Relaxed surfaces of GeTa2O6 (P-1)

Miller indices refer to the conventional cell with roughly a = 5.5 Å, b = 9.3 Å, c = 9.6 Å, alpha = 105.0°, beta = 90.0°, gamma = 107.0°. A slab's termination, or an adsorbate's site, needn't be the most stable one. Unless it was free, the lattice is the bulk crystal's, which may come from another functional.

A (01-4) slab (20 Ge, 120 O and 40 Ta atoms), relaxed in r2SCAN+rVV10:
180
Lattice="5.5331 0 0 -0.5765 34.2476 0 0 0 28.7938" pbc="T T F"
Ge 1.499 30.296 7.819
Ge 3.304 12.524 7.889
O 2.273 16.883 8.544
O 4.738 24.111 8.509
O 2.564 25.941 8.516
O 0.355 1.606 8.577
O 5.208 7.184 8.617
O 2.847 8.785 8.598
O -0.092 18.474 8.552
O 1.681 28.691 8.636
O 1.943 34.01 8.571
O 3.126 14.126 8.713
O 2.757 31.268 8.679
O 2.063 11.536 8.755
Ta 1.357 18.335 9.505
Ta 3.358 24.458 9.519
Ta 1.734 1.237 9.584
Ge 0.288 4.149 9.63
Ta 3.76 7.339 9.568
Ge 4.813 21.538 9.552
Ta 3.247 15.735 9.707
Ta 1.562 27.107 9.667
Ta 2.974 32.854 9.722
Ta 1.848 9.923 9.761
O 3.307 5.532 9.94
O 1.798 20.146 9.867
O 3.085 22.574 10.038
O 2.018 3.12 10.113
O 0.094 10.257 10.442
O -0.149 27.435 10.436
O 4.714 32.523 10.414
O 4.972 15.404 10.465
O 1.411 25.18 10.53
O 3.696 0.52 10.574
O 3.358 17.631 10.637
O 1.742 8.042 10.684
O 0.339 22.566 10.9
O 4.768 3.119 10.987
O 4.47 20.272 11.013
O 2.726 27.542 11.015
O 0.856 0.566 11.138
O 0.629 5.415 11.102
O 2.981 10.382 11.124
O 2.088 15.289 11.063
O 4.242 25.134 11.071
O 1.837 32.408 11.077
O 4.555 7.963 11.226
O 0.551 17.71 11.161
Ge 2.117 21.36 11.247
Ge 2.984 4.326 11.322
Ta 4.651 1.476 11.932
Ta 0.751 7.047 11.945
Ta 4.341 18.652 11.883
Ta 0.459 24.197 11.868
Ta 4.331 27.046 12.038
Ta 4.633 9.954 12.093
Ta 0.466 15.782 12.061
Ta 0.199 32.845 12.075
Ge 2.288 12.935 12.304
Ge 2.513 29.89 12.279
O 4.698 11.653 12.802
O 0.369 26.214 12.844
O 4.239 28.781 12.826
O 0.126 31.147 12.776
O 3.145 1.9 12.945
O 0.572 14.039 12.855
O 4.445 16.568 12.93
O 1.937 23.757 12.899
O 4.137 33.684 12.889
O 0.675 9.155 12.976
O 2.896 19.067 13.027
O 2.227 6.652 13.076
O 4.706 23.84 13.315
O 0.373 1.809 13.407
O 0.105 18.958 13.397
O 3.128 26.195 13.407
O 5.023 6.767 13.492
O 3.378 14.001 13.541
O 1.682 16.618 13.475
O 1.431 28.795 13.5
O 1.375 33.7 13.493
O 3.441 9.114 13.56
O 2.923 31.146 13.606
O 1.884 11.69 13.65
Ge 5.05 12.945 14.148
Ge -0.219 29.848 14.124
Ta 3.199 24.229 14.347
Ta 1.916 1.429 14.397
Ta 3.468 7.212 14.406
Ta 1.759 10.022 14.447
Ta 3.333 15.737 14.437
Ta 1.625 18.514 14.357
Ta 1.489 27.039 14.387
Ta 3.042 32.822 14.397
Ge -0.093 21.306 14.646
Ge 5.176 4.403 14.669
O 3.074 22.561 15.144
O 2.034 3.105 15.188
O 1.517 25.137 15.234
O 3.582 0.551 15.3
O 3.527 5.456 15.294
O 3.275 17.633 15.319
O 1.58 20.25 15.253
O -0.065 27.483 15.302
O 1.829 8.056 15.387
O 4.853 15.293 15.396
O 4.585 32.442 15.387
O 0.252 10.411 15.479
O 2.73 27.599 15.718
O 2.062 15.184 15.767
O 4.283 25.096 15.818
O 1.813 32.351 15.849
O 0.821 0.567 15.905
O 3.02 10.494 15.895
O 0.513 17.683 15.864
O 4.386 20.212 15.939
O 4.831 3.103 16.018
O 0.719 5.47 15.968
O 4.589 8.037 15.95
O 0.26 22.598 15.992
Ge 2.444 4.361 16.515
Ge 2.669 21.316 16.489
Ta 4.758 1.406 16.719
Ta 4.492 18.469 16.733
Ta 0.325 24.297 16.7
Ta 0.627 7.205 16.756
Ta 4.207 27.204 16.849
Ta 4.499 10.054 16.926
Ta 0.616 15.599 16.911
Ta 0.307 32.775 16.862
Ge 2.841 12.891 17.547
Ge 1.974 29.925 17.472
O 4.407 16.541 17.633
O 0.403 26.288 17.567
O 3.121 1.843 17.716
O 0.715 9.117 17.723
O 2.87 18.962 17.731
O 1.977 23.869 17.67
O 4.329 28.836 17.692
O 4.102 33.685 17.656
O 2.232 6.709 17.779
O 0.487 13.979 17.781
O 0.189 31.132 17.807
O 4.619 11.685 17.894
O 3.216 26.209 18.11
O 1.6 16.62 18.157
O 1.262 33.731 18.22
O 3.547 9.071 18.264
O -0.015 18.847 18.329
O 0.244 1.728 18.38
O 5.106 6.816 18.358
O 4.863 23.994 18.351
O 2.94 31.131 18.681
O 1.873 11.677 18.756
O 3.16 14.105 18.927
O 1.651 28.719 18.854
Ta 3.11 24.328 19.033
Ta 1.984 1.397 19.072
Ta 3.395 7.144 19.127
Ta 1.711 18.516 19.086
Ge 0.145 12.713 19.242
Ta 1.198 26.912 19.225
Ge 4.67 30.102 19.164
Ta 3.224 33.014 19.21
Ta 1.6 9.792 19.274
Ta 3.601 15.916 19.289
O 2.895 22.715 20.039
O 2.201 2.983 20.115
O 1.832 20.125 20.08
O 3.015 0.241 20.223
O 3.276 5.56 20.158
O 5.05 15.777 20.241
O 2.685 17.368 20.25
O 2.111 25.466 20.195
O -0.25 27.067 20.177
O 4.603 32.645 20.217
O 2.394 8.31 20.278
O 0.219 10.14 20.285
Ge 1.653 21.727 20.905
Ge 3.458 3.955 20.975

A (01-1) slab (8 Ge, 48 O and 16 Ta atoms), relaxed in r2SCAN+rVV10:
72
Lattice="5.5331 0 0 2.6232 11.2007 0 0 0 31.1726" pbc="T T F"
O 4.968 6.174 7.253
O 3.873 3.694 8.423
Ta 4.728 5.527 8.818
O 3.44 0.335 9.088
O 6.336 4.367 9.214
Ge 5.784 9.68 9.333
Ta 3.709 2.169 9.476
O 3.164 6.568 9.506
O 5.919 6.861 9.888
O 5.261 2.144 10.419
O 7.434 9.13 10.511
O 2.406 2.629 10.677
Ta 1.956 7.147 10.789
Ta 6.335 3.761 10.97
O 4.687 9.632 11.101
O 4.651 4.703 11.197
Ge 2.931 10.573 11.354
O 1.95 5.247 11.616
O 3.601 7.181 12.189
O 6.354 7.592 12.647
O 0.927 2.853 12.837
Ta 3.65 5.137 12.83
Ta 4.764 8.672 12.799
Ge 2.503 1.685 13.002
O 3.081 9.775 13.149
O 3.642 3.275 13.335
O 5.879 10.049 13.663
O 5.183 5.469 13.823
O 4.968 0.959 14.221
O 2.419 5.747 14.194
Ge 5.37 2.824 14.423
Ta 6.444 6.72 14.688
Ta 7.401 10.4 14.704
O 4.699 7.934 14.758
O 2.175 1.491 14.853
O 1.961 8.335 15.272
O 3.575 10.281 15.9
O 6.271 5.924 16.319
O 6.37 10.683 16.415
Ta 2.002 0.695 16.485
Ta 3.669 8.216 16.469
Ge 3.077 4.591 16.75
O 0.495 1.669 16.979
O 3.478 6.456 16.952
O 3.264 1.946 17.349
O 5.191 8.568 17.51
O 4.804 4.14 17.837
O 2.455 8.841 18.024
Ge 5.944 5.73 18.171
Ta 4.796 2.279 18.342
O 1.986 4.562 18.335
Ta 6.305 9.944 18.373
O 4.715 11.025 18.525
O 4.845 0.234 18.983
O 0.963 2.168 19.557
Ge 2.606 8.043 19.818
O 3.795 2.712 19.976
O 6.383 8.984 20.072
Ta 2.111 3.655 20.202
Ta 0.957 0.268 20.384
O 6.04 4.786 20.496
O 3.635 9.486 20.662
O 3.185 5.272 20.754
O 2.527 0.555 21.285
O 5.282 0.847 21.667
Ta 4.737 5.246 21.697
Ge 5.285 8.936 21.84
O 2.11 3.048 21.959
O 5.006 7.08 22.084
Ta 3.718 1.889 22.354
O 4.573 3.722 22.75
O 3.478 1.241 23.919

A (001) slab (8 Ge, 48 O and 16 Ta atoms), relaxed in r2SCAN+rVV10 with the first 47 atoms held:
72
Lattice="5.5331 0 0 -2.6222 8.8928 0 0 0 35.2149" pbc="T T F"
O -0.666 7.883 11.699
Ge 0.314 2.846 12.127
O 3.504 1.458 12.286
O 2.099 7.714 12.278
Ta 2.042 5.63 12.646
O 2.006 3.72 12.975
O 0.744 1.254 13.054
Ta -1.715 8.327 13.338
O -0.765 3.523 13.639
O -1.808 6.19 13.722
Ge 3.077 2.339 13.909
O 0.96 6.033 14.306
O -0.232 8.445 14.482
Ta -0.748 4.98 14.918
O 2.536 8.298 14.86
Ta 1.035 7.603 15.707
O 3.283 4.285 15.765
O 0.519 4.138 16.143
O -0.674 6.551 16.319
Ge -0.168 1.352 16.717
O 2.095 6.393 16.903
O 3.673 0.167 16.986
Ta 2.001 4.256 17.287
O 2.164 2.437 17.571
O -1.719 8.863 17.65
Ta -1.755 6.954 17.98
O -0.595 2.233 18.339
O 3.721 4.87 18.347
Ge 2.595 0.845 18.498
O 0.953 4.701 18.926
O -0.227 7.102 19.042
Ta -0.742 3.64 19.525
O 2.537 7.025 19.469
O 3.281 2.957 20.423
Ta 1.027 6.342 20.367
O 0.512 2.88 20.849
O -0.667 5.281 20.966
Ge 0.313 0.245 21.393
O 2.098 5.113 21.545
O 0.881 7.749 21.553
Ta 2.041 3.029 21.912
O 2.005 1.119 22.242
O -1.879 7.546 22.321
Ta 3.818 5.726 22.604
O 4.767 0.922 22.905
O 3.724 3.589 22.989
Ge 0.454 8.631 23.175
O 0.293 1.941 7.936
Ge 4.484 3.232 8.129
O -1.568 7.561 8.865
O -0.404 4.696 8.999
Ta 0.943 0.528 9.052
O 2.559 1.042 9.722
O 0.874 7.381 9.81
Ta -0.641 6.214 10.145
O 5.275 0.706 10.397
O 3.324 5.654 11.125
Ta 0.99 8.846 11.134
O 0.515 5.473 11.571
O 1.05 3.343 23.616
O -0.202 5.794 23.722
Ta -0.674 2.524 24.142
O 2.513 5.634 24.177
O 3.218 1.693 24.87
Ta 0.975 5.101 25.121
O 0.37 1.309 25.461
O -0.6 3.888 25.459
Ta 1.96 1.853 26.171
O 0.72 6.588 26.295
O 1.831 3.705 26.404
Ge 1.349 8.09 27.112
O 2.591 0.45 27.304

A (101) slab (12 Ge, 72 O and 24 Ta atoms), relaxed in r2SCAN+rVV10:
108
Lattice="9.2713 0 0 -0.9297 11.0634 0 0 0 28.7121" pbc="T T F"
O 0.184 5.94 7.006
Ge 3.176 4.525 7.364
O 6.564 6.454 7.383
O 8.008 3.388 7.622
O 3.713 6.206 7.61
O 4.95 8.827 7.581
Ta 8.029 5.379 7.811
O 4.901 3.686 7.894
Ta 5.069 7.294 8.368
O 8.5 0.422 9.064
Ta 8.288 2.3 9.104
O 2.977 4.198 9.613
O 8.278 5.806 9.629
Ge 1.381 8.659 9.595
Ta 4.773 3.622 9.721
O 0.523 2.998 9.825
O 6.59 7.984 9.796
O 5.236 10.514 9.9
O 4.411 1.727 9.963
O 5.621 5.403 9.957
O 2.331 10.214 10.012
O 3.968 7.626 10.074
Ta 7.019 9.854 10.07
O 6.839 2.82 10.165
O -0.31 9.31 10.355
Ge 1.416 4.539 10.664
Ta 4.61 0.082 10.832
Ta 6.995 6.3 11.052
O 1.742 8.124 11.558
O 4.923 3.518 11.911
Ta 3.607 7.711 11.865
O 6.969 10.053 11.884
Ge 1.078 1.524 12.034
O 7.289 4.749 12.042
O 2.055 3.265 12.082
O 3.18 5.75 12.145
O 6.142 0.991 12.187
O 8.397 7.196 12.161
O 4.233 9.553 12.196
O 5.561 6.993 12.307
Ge 0.033 8.934 12.281
O 8.668 2.341 12.361
Ta 6.873 2.827 12.356
O 3.539 0.604 12.463
Ta 3.484 4.164 13.074
Ta 5.729 10.522 13.456
Ge -0.209 5.94 13.587
O 1.421 1.273 14.011
O 3.629 7.591 14.035
O 6.626 3.001 14.175
O 6.025 8.826 14.231
Ta 3.255 0.676 14.294
O 4.901 5.047 14.3
O 8.046 0.275 14.362
O 3.958 2.583 14.412
Ta 5.604 6.954 14.418
O 0.813 7.355 14.351
O 2.233 4.629 14.538
O 1.904 9.867 14.481
O 5.23 0.039 14.677
O 7.438 6.357 14.701
Ge 9.067 1.69 15.125
Ta 2.2 8.172 15.257
Ta 5.375 3.467 15.638
O 5.32 7.027 16.249
O 3.298 0.637 16.405
Ta 1.986 4.804 16.356
O 0.191 5.289 16.351
Ge 7.896 9.76 16.431
O 2.717 6.639 16.525
O 3.697 9.141 16.516
O 0.462 0.435 16.551
O 5.679 1.88 16.567
O 6.804 4.365 16.63
O 1.57 2.881 16.67
Ge 7.78 6.106 16.678
O 3.936 4.112 16.801
O 0.96 8.641 16.828
Ta 4.322 10.982 16.847
O 6.187 10.569 17.154
Ta 1.864 1.331 17.66
Ta 4.249 7.548 17.88
Ge 7.443 3.091 18.048
O 8.24 9.384 18.357
O 2.02 4.81 18.547
O 4.891 0.004 18.638
Ta 0.91 8.839 18.642
O 4.448 5.904 18.749
O 5.599 8.479 18.7
O 3.238 2.227 18.755
O 2.693 8.18 18.812
O 8.336 4.632 18.887
O 1.339 10.71 18.916
Ta 4.086 4.008 18.991
O 0.581 1.825 19.083
O 5.882 3.432 19.099
Ge 6.549 10.034 19.117
Ta 0.571 5.33 19.608
O 0.359 7.208 19.648
Ta 3.79 0.336 20.344
O 3.958 3.944 20.818
Ta 0.83 2.251 20.901
O 5.146 1.425 21.103
O 0.851 4.243 21.09
O 2.979 9.867 21.131
O 2.294 1.177 21.329
Ge 5.683 3.105 21.348
O 8.675 1.69 21.706
